Relaxed structures from a DFT study of these cases:
- an O vacancy with 2 Y in place of 2 Hf beside it near the interface of amorphous HfO2 on amorphous InGaZnO4
- an O vacancy near the interface of amorphous HfO2 on amorphous InGaZnO4

They can include metastable forms and reference structures, such as a clean host or a free molecule. Learned potentials proposed many of the starting structures, and made any amorphous part.

A periodic cell (Ga20Hf38In20O159Y2Zn20, charge -2), relaxed in r2SCAN:
259
Lattice="11 0 0 0 11 0 0 0 26.3517" pbc="T T T"
O 7.826 1.074 0.048
O 6.04 8.406 0.106
In 1.73 9.325 0.206
O 5.181 0.084 0.438
O 4.363 5.729 0.452
Ga 0.869 4.362 0.716
O 3.429 8.275 0.686
In 9.484 2.204 0.871
O 10.382 5.625 0.923
Zn 5.262 2.027 0.987
O 0.22 7.988 1.101
O 7.611 9.796 1.533
Zn 6.997 7.538 1.601
O 7.182 5.446 1.732
In 4.851 9.573 1.811
In 9.7 9.612 1.842
O 0.758 10.312 1.817
In 1.885 1.061 1.893
O 0.779 2.872 1.982
O 1.852 5.382 1.98
Zn 7.283 0.614 2.082
O 3.674 2.158 2.167
O 6.655 2.436 2.328
Ga 8.992 5.536 2.278
In 3.654 6.605 2.264
O 8.812 7.49 2.285
Ga 0.65 6.779 2.442
O 9.29 0.849 2.598
O 9.237 3.674 2.648
O 5.387 7.769 2.79
O 3.214 10.459 2.801
Zn 2.956 3.769 2.885
Zn 6.216 4.202 2.947
O 1.976 7.834 3.122
O 4.51 4.856 3.447
O 5.851 10.876 3.382
Ga 1.622 9.629 3.544
O 10.473 5.95 3.642
Zn 4.239 0.951 3.695
In 0.128 3.871 3.789
Zn 8.179 2.469 3.869
O 10.369 9.32 3.892
O 1.258 0.638 4.063
O 7.72 6.018 4.521
In 9.171 7.639 4.515
In 10.229 0.401 4.574
O 2.017 4.018 4.576
In 5.846 7.23 4.77
Ga 6.86 10.418 4.824
O 3.721 6.824 4.867
O 7.349 8.7 4.941
O 6.772 3.328 4.975
O 8.193 0.727 5.174
O 10.225 2.631 5.164
O 3.775 1.753 5.37
O 2.134 9.45 5.38
In 3.683 4.819 5.548
Ga 7.306 4.835 5.886
In 2.083 0.596 6.066
Zn 5.449 2.18 6.087
Ga 3.054 8.014 6.056
O 5.993 0.111 6.298
O 5.684 5.642 6.289
O 9.975 7.514 6.445
O 0.016 10.716 6.437
O 4.821 8.457 6.646
Zn 0.461 8.773 6.756
Ga 10.713 3.029 6.916
Ga 7.804 0.996 7.064
O 0.153 4.753 7.332
O 1.885 7.388 7.295
O 8.404 4.88 7.357
O 1.089 1.899 7.534
Ga 9.836 6.077 7.546
Ga 4.935 10.122 7.45
O 6.564 2.287 7.643
O 3.364 4.5 7.562
O 9.281 2.143 7.731
Zn 5.575 6.96 7.742
O 3.19 10.66 7.671
O 8.515 10.549 7.936
Zn 1.801 5.597 8.084
In 10.458 0.314 8.384
O 7.228 7.302 8.638
O 0.695 9.47 8.749
In 7.907 3.448 8.934
O 5.829 10.405 8.995
Zn 2.167 2.167 9.078
In 7.642 9.207 9.238
Ga 4.247 4.5 9.315
O 4.601 6.407 9.289
O 10.361 6.607 9.264
Ga 2.452 9.936 9.266
Zn 5.612 1.357 9.438
O 4.057 2.615 9.439
O 6.171 4.435 9.988
O 2.439 5.428 10.019
Ga 10.98 8.257 9.994
O 3.771 8.874 9.976
O 2.278 0.432 10.241
O 7.309 1.873 10.215
O 10.243 0.887 10.304
In 6.431 6.568 10.545
O 9.408 9.081 10.474
O 9.005 3.928 10.645
Ga 3.247 7.125 10.571
O 1.521 2.708 10.847
Ga 9.708 5.601 10.763
O 1.499 7.989 11.02
O 6.592 8.814 11.094
Ga 4.999 9.839 11.117
O 5.133 0.663 11.298
In 8.548 0.737 11.404
O 8.304 6.539 11.432
Zn 0.746 0.766 11.518
In 3.495 1.873 11.541
Ga 1.732 4.382 11.538
Zn 6.769 3.361 11.637
O 3.66 4.006 11.832
O 0.188 5.394 11.776
O 4.673 6.747 11.902
In 8.639 8.428 12.4
O 0.636 10.17 12.674
O 4.308 9.422 12.794
O 7.733 2.059 12.867
Ga 4.526 5.184 12.893
Ga 1.154 8.433 12.924
O 8.457 10.479 13.037
O 10.718 1.702 13.127
In 9.419 3.492 13.065
O 6.174 4.393 13.192
O 2.736 1.109 13.329
O 10.446 7.722 13.304
O 2.214 6.829 13.419
O 1.507 3.938 13.452
Zn 5.572 8.202 13.489
O 7.342 7.784 13.853
Zn 10.256 10.866 13.878
Y 0.312 5.791 14.003
Zn 3.259 10.36 14.071
Hf 1.386 2.205 14.309
Hf 7.218 1.2 14.678
O 4.315 5.463 14.723
O 1.946 8.825 14.797
O 5.325 2.241 15
Hf 5.916 4.224 15.325
Hf 3.081 7.054 15.268
Zn 8.322 7.147 15.316
O 4.781 8.189 15.339
O 7.64 3.002 15.427
O 0.676 0.226 15.524
O 8.944 0.609 15.48
O 6.042 10.892 15.745
O 0.085 2.861 15.848
O 2.739 2.561 15.868
O 1.662 5.648 15.922
O 10.022 6.232 15.872
O 3.372 10.679 16.031
O 7.178 5.662 16.053
Y 9.113 4.295 16.302
Hf 4.382 1.321 16.509
Hf 1.449 9.681 16.62
O 7.685 8.454 16.706
Hf 10.327 1.187 16.765
Hf 5.816 9.141 16.757
O 2.47 7.83 17.179
O 10.841 8.339 17.169
O 5.353 4.225 17.311
Hf 1.743 3.442 17.404
Hf 0.593 6.467 17.45
O 10.902 4.41 17.688
O 5.169 7.465 17.93
O 5.724 1.476 18.038
O 10.37 10.607 17.994
O 8.22 4.606 18.209
Hf 6.657 6.012 18.153
Hf 9.064 8.849 18.19
O 9.27 2.102 18.254
O 3.351 2.366 18.319
O 2.28 10.278 18.325
O 0.938 1.871 18.366
O 2.116 5.218 18.593
O 5.063 9.934 18.557
O 7.895 10.447 18.697
Hf 3.535 8.507 19.006
Hf 5.124 3.227 19.122
O 8.072 7.23 19.072
Hf 9.777 3.914 19.34
O 10.551 6.135 19.348
Hf 2.457 0.851 19.64
Hf 9.5 0.562 19.672
O 5.753 5.233 19.742
O 1.614 7.81 19.695
Hf 6.207 0.278 19.774
O 6.755 2.483 20.145
O 9.924 8.815 20.066
O 4.447 1.268 20.371
Hf 1.357 5.793 20.384
O 0.38 0.226 20.585
O 2.896 9.948 20.627
O 0.455 4.022 20.715
O 8.646 4.864 20.696
O 4.213 7.601 20.673
O 9.588 2.321 20.774
O 4.073 3.83 20.811
Hf 9.218 6.822 20.896
O 8.021 0.267 21.025
Hf 0.758 9.15 21.043
O 2.18 1.984 21.365
O 5.909 9.942 21.457
Hf 4.626 5.705 21.603
Hf 7.454 3.539 21.69
O 0.129 7.046 21.777
O 7.784 7.867 21.834
Hf 0.308 2.265 21.873
O 2.51 5.956 22.014
Hf 4.046 2.338 22.302
O 6.478 5.216 22.303
Hf 4.115 9.227 22.259
Hf 7.827 9.812 22.415
O 2.024 8.711 22.619
O 9.997 9.568 22.586
O 3.965 0.223 22.837
O 6.085 2.423 22.855
O 8.945 5.802 22.967
O 5.04 7.413 23.115
O 4.109 4.301 23.226
O 8.618 2.974 23.256
O 0.552 0.836 23.448
O 0.334 3.421 23.519
Hf 1.479 6.98 23.468
Hf 7.205 6.753 23.568
O 8.475 0.149 24.03
O 7.239 8.78 24.136
O 3.188 2.119 24.264
Hf 9.641 4.455 24.349
Hf 10.349 10.437 24.377
O 6.083 0.308 24.528
O 3.898 9.283 24.535
Hf 7.231 2.03 24.573
O 0.06 6.036 24.644
O 2.91 6.361 24.721
Hf 4.085 0.265 24.855
O 5.85 5.835 24.888
O 0.568 8.647 24.881
Hf 1.157 2.084 24.999
Hf 3.997 4.367 25.191
Hf 4.54 7.43 25.335
O 8.411 6.367 25.367
O 8.206 3.615 25.638
O 5.525 3.022 25.681
Hf 7.229 10.056 25.794
O 10.748 0.842 25.919
O 10.716 3.384 25.929
Hf 10.11 7.293 25.897
O 9.272 9.282 25.92
O 2.242 3.702 25.995
O 2.347 0.411 26.099
Zn 6.915 4.953 26.25

A periodic cell (Ga20Hf38In20O159Y2Zn20, charge -2), relaxed in r2SCAN:
259
Lattice="11 0 0 0 11 0 0 0 26.3517" pbc="T T T"
O 6.104 8.346 0.036
In 1.743 9.288 0.249
O 5.178 0.053 0.431
O 4.43 5.684 0.445
Ga 0.873 4.362 0.711
O 3.473 8.253 0.678
In 9.449 2.208 0.879
O 10.344 5.582 0.896
Zn 5.251 2.001 0.997
O 0.248 7.951 1.106
O 7.594 9.781 1.506
Zn 7.021 7.563 1.604
O 7.201 5.467 1.726
In 4.829 9.595 1.84
In 9.698 9.629 1.835
O 0.751 10.307 1.811
In 1.869 1.063 1.921
O 1.863 5.437 1.916
O 0.831 2.912 2.009
Zn 7.283 0.6 2.064
O 3.678 2.156 2.159
O 6.707 2.453 2.248
In 3.669 6.61 2.232
O 8.847 7.518 2.243
Ga 9.002 5.548 2.297
Ga 0.685 6.799 2.488
O 9.282 0.825 2.568
O 9.241 3.674 2.65
O 5.397 7.789 2.749
O 3.185 10.468 2.826
Zn 2.915 3.771 2.851
Zn 6.198 4.205 2.892
O 1.997 7.874 3.139
O 4.492 4.887 3.377
O 5.832 10.914 3.362
O 10.474 5.975 3.64
Ga 1.574 9.656 3.58
Zn 4.202 0.957 3.721
In 0.109 3.878 3.812
Zn 8.152 2.509 3.873
O 10.393 9.353 3.898
O 1.204 0.692 4.054
O 2.002 4.1 4.541
O 7.73 6.078 4.461
In 9.173 7.691 4.502
In 10.18 0.438 4.585
In 5.841 7.308 4.735
Ga 6.835 10.484 4.822
O 6.714 3.388 4.927
O 3.72 6.891 4.883
O 7.349 8.768 4.928
O 8.15 0.806 5.176
O 10.151 2.683 5.188
O 3.695 1.812 5.347
O 2.073 9.529 5.422
In 3.728 4.851 5.454
Ga 7.289 4.896 5.812
Zn 5.366 2.293 6.046
In 1.987 0.738 6.083
Ga 3.027 8.088 6.056
O 5.948 0.222 6.264
O 5.689 5.723 6.253
O 9.94 7.644 6.452
O 10.956 10.842 6.48
O 4.774 8.616 6.62
Zn 0.427 8.915 6.747
Ga 10.564 3.152 6.934
Ga 7.686 1.095 7.07
O 0.06 4.88 7.281
O 8.342 4.963 7.318
O 1.843 7.53 7.336
Ga 4.859 10.276 7.43
O 3.313 4.496 7.454
Ga 9.734 6.193 7.519
O 0.939 2.035 7.609
Zn 5.646 7.121 7.628
O 6.406 2.371 7.669
O 3.134 10.884 7.717
O 9.138 2.279 7.79
Zn 1.759 5.662 7.849
O 8.458 10.7 7.996
In 10.365 0.517 8.444
O 7.234 7.385 8.639
O 0.61 9.702 8.844
In 7.704 3.615 8.898
O 4.463 6.626 9.046
O 5.765 10.579 8.966
Ga 4.217 4.673 9.103
Zn 1.943 2.432 9.176
In 7.523 9.319 9.214
O 10.189 6.724 9.257
Ga 2.386 10.219 9.29
Zn 5.384 1.501 9.45
O 3.824 2.858 9.655
O 6.025 4.644 9.84
O 2.389 5.505 9.825
Ga 10.837 8.37 9.908
O 3.599 9.1 10.085
O 2.078 0.711 10.312
O 7.031 2.156 10.296
Ga 3.158 7.255 10.305
O 10.016 1.006 10.497
O 9.004 4.039 10.55
In 6.256 6.688 10.502
O 9.296 9.177 10.562
Ga 9.538 5.772 10.748
O 0.92 3.052 10.786
O 1.358 7.883 10.851
O 6.416 8.828 11.014
Ga 1.531 4.7 11.246
O 4.938 0.744 11.293
In 8.088 0.686 11.265
Ga 4.882 9.895 11.274
Zn 0.583 0.364 11.532
O 8.111 6.559 11.521
In 3.353 2.036 11.656
O 4.415 6.703 11.655
Zn 6.787 3.408 11.82
O 0.018 5.588 11.826
In 10.1 2.859 11.998
O 2.963 4.102 12.277
In 8.355 8.492 12.398
Ga 1.228 8.279 12.691
O 8.071 2.229 12.834
Ga 4.189 5.343 12.833
O 1.278 10.071 12.751
O 7.588 10.517 12.856
O 4.24 9.553 12.967
O 5.76 4.327 13.108
O 10.715 1.142 13.175
O 10.386 8.21 13.306
O 2.652 1.367 13.45
O 2.173 6.843 13.384
O 0.216 3.676 13.733
O 7.078 7.873 13.85
Y 0.192 5.879 14.045
Zn 10.496 10.183 13.963
Zn 2.907 10.463 14.009
Zn 5.622 9.011 14.097
Hf 7.298 0.807 14.478
Hf 1.088 2.032 14.497
O 4.083 5.491 14.712
O 5.537 2.092 14.92
O 1.867 8.79 14.966
O 9.392 5.784 15.079
Zn 7.823 6.808 15.138
O 8.88 10.659 15.161
Hf 5.461 4.131 15.253
Hf 3.032 7.187 15.331
O 0.474 0.119 15.542
O 6.048 10.589 15.597
O 8.246 2.09 15.697
O 4.758 8.177 15.655
O 2.578 2.607 15.895
O 1.476 5.889 15.905
O 6.874 5.226 16.067
O 3.145 10.836 16.058
O 10.971 2.479 16.209
Y 9.12 4.03 16.209
Hf 9.733 0.901 16.512
Hf 4.353 1.379 16.475
Hf 1.38 9.698 16.707
O 7.634 7.81 16.865
O 4.86 3.6 17.081
Hf 5.995 9.077 17.074
O 10.79 8.075 17.172
O 2.534 7.794 17.308
Hf 1.598 3.189 17.582
O 10.929 4.469 17.573
Hf 0.879 6.458 17.747
O 10.213 10.473 17.912
O 5.709 1.29 17.997
O 8.335 4.56 18.118
Hf 6.835 6.001 18.15
O 5.257 7.413 18.129
Hf 9.059 8.617 18.211
O 3.238 2.046 18.339
O 9.244 1.954 18.274
O 7.513 9.998 18.315
O 2.095 10.185 18.466
O 4.906 9.898 18.639
O 2.16 4.971 18.706
O 0.774 1.965 18.953
Hf 5.069 3.036 19.107
Hf 3.579 8.392 19.093
O 8.135 7.075 19.245
Hf 9.859 3.811 19.299
O 10.628 5.963 19.448
O 5.776 4.988 19.482
Hf 9.821 0.558 19.642
Hf 6.262 0.165 19.716
O 1.649 7.576 19.685
Hf 2.498 0.709 19.786
O 10.024 8.658 20.019
O 6.766 2.326 20.11
O 4.494 1.188 20.398
Hf 1.435 5.613 20.543
O 8.677 4.712 20.637
O 0.503 0.067 20.708
O 4.261 7.451 20.736
O 2.967 9.786 20.678
O 8.196 10.959 20.662
O 9.601 2.223 20.84
O 4.091 3.752 20.81
O 0.412 3.973 20.866
Hf 9.3 6.64 20.982
Hf 0.788 8.999 21.095
O 2.232 1.921 21.462
O 5.997 9.905 21.463
Hf 7.508 3.4 21.645
Hf 4.661 5.585 21.636
O 0.218 6.938 21.838
O 7.871 7.783 21.822
Hf 0.348 2.201 21.936
O 2.578 5.858 22.13
O 6.544 5.141 22.2
Hf 4.097 2.256 22.341
Hf 4.186 9.15 22.314
Hf 7.93 9.726 22.332
O 10.112 9.466 22.557
O 2.095 8.618 22.655
O 4.011 0.146 22.847
O 6.137 2.331 22.82
O 8.998 5.715 22.93
O 5.117 7.342 23.142
O 4.192 4.219 23.243
O 8.624 2.942 23.285
O 0.605 0.771 23.48
Hf 7.243 6.697 23.549
O 0.36 3.354 23.566
Hf 1.522 6.929 23.563
O 8.53 0.091 23.906
O 7.327 8.73 24.071
O 3.233 2.053 24.286
Hf 9.663 4.399 24.387
Hf 10.377 10.387 24.376
O 6.114 0.256 24.527
O 3.958 9.213 24.529
Hf 7.233 1.994 24.592
O 0.082 5.977 24.681
O 2.962 6.282 24.759
Hf 4.11 0.2 24.88
O 5.899 5.747 24.859
O 0.602 8.582 24.899
Hf 1.186 2.018 25.044
Hf 4.031 4.312 25.216
O 8.443 6.303 25.31
Hf 4.604 7.363 25.349
O 5.554 2.951 25.661
O 8.231 3.565 25.68
Hf 7.257 9.995 25.757
O 10.754 0.783 25.912
Hf 10.122 7.25 25.924
O 9.291 9.243 25.903
O 10.741 3.325 25.952
O 2.263 3.664 26.002
O 2.365 0.359 26.103
O 7.871 1.001 26.34
Zn 6.963 4.943 26.262

A periodic cell (Ga20Hf38In20O159Y2Zn20, charge -2), relaxed in r2SCAN:
259
Lattice="11 0 0 0 11 0 0 0 26.3517" pbc="T T T"
O 7.865 1.053 0.023
O 6.057 8.391 0.082
In 1.73 9.307 0.226
O 5.177 0.075 0.433
O 4.367 5.709 0.43
Ga 0.865 4.343 0.714
O 3.442 8.261 0.667
In 9.517 2.183 0.888
O 10.365 5.594 0.894
Zn 5.248 2.022 0.986
O 0.235 7.954 1.102
O 7.607 9.793 1.518
Zn 6.985 7.52 1.601
O 7.181 5.443 1.699
In 4.844 9.572 1.814
In 9.694 9.594 1.847
O 0.747 10.296 1.814
In 1.875 1.048 1.907
O 0.738 2.841 1.962
O 1.841 5.365 1.978
Zn 7.283 0.612 2.071
O 3.663 2.154 2.166
In 3.649 6.588 2.232
O 6.657 2.438 2.297
Ga 8.989 5.53 2.261
O 8.811 7.489 2.256
Ga 0.661 6.774 2.469
O 9.283 0.832 2.596
O 9.229 3.669 2.635
O 5.364 7.763 2.779
O 3.199 10.445 2.805
Zn 2.974 3.765 2.916
Zn 6.203 4.204 2.915
O 1.996 7.828 3.126
O 4.513 4.893 3.436
O 5.841 10.877 3.367
O 10.457 5.95 3.636
Ga 1.61 9.617 3.567
Zn 4.221 0.937 3.701
In 0.116 3.858 3.787
Zn 8.176 2.467 3.857
O 10.369 9.304 3.899
O 1.235 0.622 4.06
O 7.674 6.024 4.458
In 9.142 7.635 4.51
In 10.208 0.389 4.581
O 2.004 4.002 4.583
In 5.788 7.217 4.763
Ga 6.842 10.405 4.811
O 6.763 3.31 4.961
O 3.67 6.793 4.958
O 7.312 8.682 4.951
O 8.174 0.713 5.17
O 10.194 2.633 5.167
O 3.734 1.75 5.365
O 2.097 9.445 5.42
In 3.671 4.772 5.591
Ga 7.288 4.846 5.819
Zn 5.426 2.198 6.036
In 2.035 0.628 6.069
Ga 3.013 8.011 6.12
O 5.987 0.114 6.292
O 5.667 5.615 6.313
O 9.947 7.555 6.455
O 10.987 10.749 6.473
O 4.782 8.478 6.687
Zn 0.418 8.823 6.767
Ga 10.634 3.081 6.919
Ga 7.773 0.998 7.045
O 0.137 4.796 7.328
O 8.394 4.91 7.284
O 1.851 7.477 7.426
Ga 4.923 10.153 7.45
Ga 9.816 6.107 7.542
O 1.004 1.933 7.587
O 3.278 4.482 7.646
O 9.209 2.168 7.733
O 6.476 2.252 7.661
Zn 5.578 6.975 7.726
O 3.195 10.768 7.703
O 8.503 10.602 8.006
Zn 1.754 5.649 8.118
In 10.421 0.42 8.425
O 7.242 7.266 8.643
In 7.732 3.551 8.826
O 0.663 9.603 8.85
Zn 2.178 2.323 9.012
O 5.807 10.4 9.024
In 7.634 9.182 9.218
Ga 2.452 10.032 9.242
Ga 4.239 4.54 9.312
O 4.546 6.468 9.279
O 10.414 6.671 9.27
Zn 5.598 1.381 9.411
O 4.017 2.637 9.535
O 6.109 4.482 10.028
Ga 10.982 8.323 10.023
O 3.689 8.935 10.037
O 9.29 4.007 10.107
O 2.428 5.461 10.14
O 2.214 0.499 10.304
O 7.247 2.068 10.266
O 10.106 0.928 10.47
In 6.384 6.577 10.533
O 9.361 9.034 10.531
Ga 3.216 7.17 10.579
Ga 9.705 5.686 10.699
O 1.395 2.874 10.758
O 1.441 7.903 11.093
O 6.56 8.744 11.091
Ga 5.003 9.821 11.116
O 5.188 0.646 11.304
In 8.137 0.568 11.348
In 10.389 2.836 11.433
O 8.244 6.398 11.466
Zn 0.762 0.333 11.558
In 3.492 1.809 11.552
Ga 1.837 4.446 11.645
Zn 6.722 3.28 11.809
O 10.947 4.988 11.884
O 4.625 6.745 11.93
O 3.657 3.918 11.956
In 8.595 8.311 12.416
O 0.358 9.896 12.661
O 4.333 9.416 12.812
O 7.663 1.955 12.919
Ga 4.532 5.19 12.896
Ga 1.052 8.238 12.985
O 8.216 10.375 13.005
O 10.796 1.576 13.077
O 2.676 0.966 13.274
O 6.151 4.392 13.277
O 10.364 7.452 13.287
O 2.109 6.671 13.442
O 1.472 3.797 13.474
Zn 5.559 8.168 13.502
Zn 10.117 10.719 13.82
O 7.304 7.672 13.881
Y 0.288 5.585 14.083
Zn 3.29 10.271 14.133
Hf 1.41 2.06 14.397
Hf 7.348 0.881 14.611
O 4.203 5.438 14.736
O 1.862 8.78 14.775
O 5.619 2.233 15.137
Zn 8.311 6.986 15.297
Hf 2.993 7.071 15.303
O 4.73 8.132 15.344
Hf 5.69 4.246 15.368
O 8.931 10.784 15.39
O 0.628 0.255 15.483
O 8.361 2.215 15.665
O 5.981 10.769 15.721
O 9.957 6.039 15.825
O 2.827 2.537 15.853
O 0.099 2.763 15.886
O 1.638 5.614 15.94
O 7.193 5.396 15.987
O 3.293 10.685 16.039
Y 9.068 4.112 16.401
Hf 9.981 1.087 16.498
Hf 4.469 1.245 16.521
Hf 1.333 9.72 16.67
O 7.623 8.171 16.768
Hf 5.822 9.019 16.779
O 10.79 8.232 17.124
O 2.418 7.834 17.176
O 5.3 4.199 17.353
Hf 1.736 3.342 17.453
Hf 0.59 6.396 17.489
O 10.904 4.364 17.682
O 10.449 10.593 17.836
O 5.142 7.38 17.931
O 5.801 1.426 18.039
O 9.359 2.039 18.224
Hf 6.694 5.969 18.187
Hf 9.061 8.774 18.167
O 3.417 2.243 18.267
O 8.22 4.534 18.26
O 2.231 10.259 18.341
O 5.077 9.889 18.522
O 2.115 5.14 18.596
O 7.943 10.406 18.566
O 0.993 2.001 18.688
Hf 3.525 8.479 19.017
O 8.094 7.169 19.118
Hf 5.148 3.16 19.153
Hf 9.861 3.826 19.375
O 10.575 6.077 19.362
Hf 9.637 0.499 19.588
Hf 2.512 0.828 19.668
O 1.629 7.756 19.683
Hf 6.282 0.24 19.752
O 5.81 5.19 19.759
O 9.962 8.816 20
O 6.799 2.441 20.149
O 4.511 1.248 20.368
Hf 1.394 5.754 20.409
O 0.451 0.146 20.586
O 2.961 9.897 20.609
O 9.669 2.222 20.749
O 8.707 4.787 20.707
O 4.237 7.557 20.654
O 4.092 3.802 20.805
O 0.464 4.019 20.787
O 8.109 0.171 20.906
Hf 9.248 6.746 20.926
Hf 0.775 9.11 21.048
O 2.232 1.939 21.398
O 5.959 9.928 21.435
Hf 4.65 5.688 21.62
Hf 7.461 3.524 21.696
O 0.16 7.02 21.77
O 7.83 7.842 21.82
Hf 0.355 2.213 21.883
O 2.541 5.939 22.025
Hf 4.083 2.31 22.322
O 6.507 5.2 22.305
Hf 4.157 9.209 22.258
Hf 7.885 9.789 22.379
O 2.061 8.689 22.609
O 10.051 9.529 22.562
O 4.006 0.199 22.831
O 6.115 2.396 22.853
O 8.976 5.788 22.945
O 5.07 7.388 23.093
O 8.65 2.95 23.228
O 4.138 4.276 23.223
O 0.592 0.796 23.446
O 0.364 3.379 23.519
Hf 1.499 6.972 23.486
Hf 7.235 6.746 23.572
O 8.51 0.133 23.98
O 7.268 8.773 24.105
O 3.224 2.094 24.273
Hf 9.672 4.425 24.337
Hf 10.372 10.41 24.373
O 6.107 0.295 24.534
O 3.936 9.257 24.51
Hf 7.266 2.008 24.572
O 0.077 6.013 24.636
O 2.931 6.338 24.708
Hf 4.105 0.233 24.863
O 5.87 5.826 24.877
O 0.591 8.617 24.876
Hf 1.18 2.053 25.006
Hf 4.007 4.344 25.195
O 8.426 6.358 25.337
Hf 4.561 7.41 25.331
O 8.224 3.606 25.604
O 5.55 3.02 25.68
Hf 7.248 10.034 25.784
O 10.765 0.808 25.901
O 10.728 3.353 25.912
Hf 10.123 7.267 25.898
O 9.288 9.261 25.904
O 2.249 3.683 25.993
O 2.361 0.384 26.091
Zn 6.919 4.914 26.233
